Relaxed structures: I41/amd Sn(110) on Pm-3m TmTl(110)

6 cells of Sn(110) on 4 of TmTl(110), with [001] along [1-11]; the film is strained by +1.9% and −3.3% in the plane and +0.8% along its normal. The learned potential PET-MAD placed the film on the substrate, for up to three pairs of terminations. DFT then relaxed up to 6 Å on each side of the interface, with the rest of the substrate held and the rest of the film rigid, and the same atoms of each slab alone.

The interface (Sn36Tl20Tm20), relaxed in r2SCAN+rVV10:
76
Lattice="3.7073 5.243 0 -11.122 5.243 0 0 0 38.4" pbc="T T F"
Tl -5.569 2.63 7.311
Tl -1.862 2.63 7.311
Tl 1.846 2.63 7.311
Tl -5.569 7.873 7.311
Tm -0.008 0.01 7.41
Tm -7.423 5.253 7.41
Tm -3.715 5.253 7.41
Tm -0.008 5.253 7.41
Tm -3.711 2.627 10.136
Tm -0.004 2.627 10.136
Tl -9.27 5.252 10.117
Tl -5.563 5.252 10.117
Tl -1.856 5.252 10.117
Tl 1.852 5.252 10.117
Tm -7.418 7.87 10.136
Tm -3.711 7.87 10.136
Tm 0 0 12.815
Tl -5.561 2.622 12.815
Tl -1.854 2.622 12.815
Tl 1.854 2.621 12.815
Tm -7.415 5.243 12.815
Tm -3.707 5.243 12.815
Tm 0 5.243 12.815
Tl -5.561 7.864 12.815
Tm -3.705 2.647 15.441
Tm 0.017 2.677 15.416
Tl -9.295 5.163 15.383
Tl 1.843 5.293 15.391
Tm -7.457 7.784 15.449
Tl -5.612 5.173 15.483
Tl -1.854 5.253 15.516
Tm -3.744 7.777 15.468
Tl 1.779 2.596 17.973
Tl -1.704 2.654 17.994
Tm 3.633 5.221 17.991
Tl -5.862 7.77 18.047
Tl -1.987 7.815 18.056
Tm -7.654 5.064 18.206
Tm -3.847 5.171 18.298
Tm 0.048 5.387 18.252
Sn -3.609 2.298 20.5
Sn 2.333 4.238 20.596
Sn -1.818 4.754 20.607
Sn -5.907 5.699 20.644
Sn -4.236 8.353 20.609
Sn -10.12 6.309 20.665
Sn -7.569 7.391 22.398
Sn -0.543 2.938 22.504
Sn -3.155 6.44 22.645
Sn -4.946 3.779 22.719
Sn 1.219 5.795 22.792
Sn -9.283 4.531 22.885
Sn 1.566 2.665 24.737
Sn -2.688 3.57 24.736
Sn -5.309 6.997 24.747
Sn -6.998 4.49 24.765
Sn 3.388 5.252 24.779
Sn -0.99 6.098 24.776
Sn -1.574 1.755 26.863
Sn 0.279 4.377 26.863
Sn -4.046 5.251 26.863
Sn -8.371 6.125 26.863
Sn -2.192 7.872 26.863
Sn -6.517 8.746 26.863
Sn 0.582 1.306 28.961
Sn -3.743 2.18 28.961
Sn 2.436 3.927 28.961
Sn -1.89 4.801 28.961
Sn -6.215 5.675 28.961
Sn -4.361 8.296 28.961
Sn -0.628 3.072 31.013
Sn -4.953 3.946 31.013
Sn -9.278 4.82 31.013
Sn 1.226 5.694 31.013
Sn -3.099 6.568 31.013
Sn -7.425 7.441 31.013

The strained slab of I41/amd Sn(110) alone (Sn36), relaxed in r2SCAN+rVV10:
36
Lattice="3.7073 5.243 0 -11.122 5.243 0 0 0 24" pbc="T T F"
Sn 1.024 1.516 6.786
Sn -3.302 2.388 6.786
Sn 2.877 4.137 6.785
Sn -1.449 5.009 6.785
Sn -5.772 5.884 6.786
Sn -3.919 8.505 6.785
Sn -0.837 2.745 8.735
Sn -5.161 3.621 8.735
Sn -9.485 4.496 8.735
Sn 1.016 5.366 8.735
Sn -3.306 6.242 8.736
Sn -7.631 7.117 8.735
Sn -0.263 0.211 10.912
Sn 1.591 2.833 10.912
Sn -2.737 3.704 10.912
Sn -7.063 4.577 10.912
Sn -0.882 6.326 10.912
Sn -5.209 7.198 10.912
Sn -1.838 1.697 13.023
Sn 0.016 4.319 13.023
Sn -4.31 5.193 13.023
Sn -8.635 6.066 13.023
Sn -2.456 7.814 13.023
Sn -6.781 8.688 13.023
Sn 0.318 1.248 15.121
Sn -4.007 2.122 15.121
Sn 2.172 3.869 15.121
Sn -2.153 4.743 15.121
Sn -6.479 5.617 15.121
Sn -4.625 8.239 15.121
Sn -0.892 3.014 17.172
Sn -5.217 3.888 17.172
Sn -9.542 4.762 17.172
Sn 0.962 5.636 17.172
Sn -3.363 6.51 17.172
Sn -7.688 7.383 17.172
